Relaxed crystal structures

NaTi2N3 (Cmcm), relaxed in r2SCAN:
{"group": "Cmcm", "cell": {"a": 10.389, "b": 6.652, "c": 4.232}, "sites": [["Na", "4c", 0, 0.133, 0.25], ["Ti", "8g", 0.1677, 0.6571, 0.25], ["N", "4c", 0, 0.7558, 0.25], ["N", "8g", 0.1952, 0.3609, 0.25]]}

NaTiON (Pmmn), relaxed in r2SCAN:
{"group": "Pmmn", "origin": 2, "cell": {"a": 3.636, "b": 3.866, "c": 7.469}, "sites": [["Na", "2a", 0.25, 0.25, 0.8653], ["Ti", "2a", 0.25, 0.25, 0.4061], ["N", "2b", 0.25, 0.75, 0.483], ["O", "2a", 0.25, 0.25, 0.1692]]}

LiTi2N3 (Immm), no spin, relaxed in r2SCAN:
{"group": "Immm", "cell": {"a": 4.058, "b": 3.629, "c": 9.821}, "sites": [["Li", "2b", 0.5, 0, 0], ["Ti", "4i", 0, 0, 0.1876], ["N", "2a", 0, 0, 0], ["N", "4j", 0.5, 0, 0.2233]]}

LiTiON (Pmmn), relaxed in r2SCAN:
{"group": "Pmmn", "origin": 2, "cell": {"a": 3.607, "b": 3.971, "c": 6.196}, "sites": [["Li", "2b", 0.25, 0.75, 0.0329], ["Ti", "2a", 0.25, 0.25, 0.3957], ["N", "2b", 0.25, 0.75, 0.4678], ["O", "2a", 0.25, 0.25, 0.1086]]}

MgTiN2 (Pmmn), relaxed in r2SCAN:
{"group": "Pmmn", "origin": 2, "cell": {"a": 3.637, "b": 4.212, "c": 6.073}, "sites": [["Mg", "2b", 0.25, 0.75, 0.0698], ["Ti", "2a", 0.25, 0.25, 0.4064], ["N", "2b", 0.25, 0.75, 0.4486], ["N", "2a", 0.25, 0.25, 0.1073]]}

NaTiON (Pmmn), no spin, relaxed in r2SCAN:
{"group": "Pmmn", "origin": 2, "cell": {"a": 3.624, "b": 4.193, "c": 6.752}, "sites": [["Na", "2b", 0.25, 0.75, 0.0611], ["Ti", "2a", 0.25, 0.25, 0.4119], ["N", "2b", 0.25, 0.75, 0.4646], ["O", "2a", 0.25, 0.25, 0.1505]]}

LiTiON (Pbcm), no spin, relaxed in r2SCAN:
{"group": "Pbcm", "cell": {"a": 6.925, "b": 6.051, "c": 4.108}, "sites": [["Li", "4d", 0.1076, 0.4, 0.25], ["Ti", "4d", 0.3647, 0.9283, 0.25], ["N", "4d", 0.3928, 0.5986, 0.25], ["O", "4d", 0.1394, 0.0673, 0.25]]}

NaTiON (Pbcm), relaxed in r2SCAN:
{"group": "Pbcm", "cell": {"a": 7.562, "b": 6.366, "c": 4.259}, "sites": [["Na", "4d", 0.1193, 0.4022, 0.25], ["Ti", "4d", 0.3837, 0.9162, 0.25], ["N", "4d", 0.4129, 0.6059, 0.25], ["O", "4d", 0.1693, 0.029, 0.25]]}

LiTiNS (P4/nmm), no spin, relaxed in r2SCAN:
{"group": "P4/nmm", "origin": 2, "cell": {"a": 3.865, "c": 8.436}, "sites": [["Li", "2a", 0.75, 0.25, 0], ["Ti", "2c", 0.25, 0.25, 0.4295], ["N", "2b", 0.75, 0.25, 0.5], ["S", "2c", 0.25, 0.25, 0.1604]]}

NaTiON (Pmmn), relaxed in r2SCAN:
{"group": "Pmmn", "origin": 2, "cell": {"a": 3.624, "b": 4.193, "c": 6.752}, "sites": [["Na", "2b", 0.25, 0.75, 0.0611], ["Ti", "2a", 0.25, 0.25, 0.4119], ["N", "2b", 0.25, 0.75, 0.4646], ["O", "2a", 0.25, 0.25, 0.1505]]}
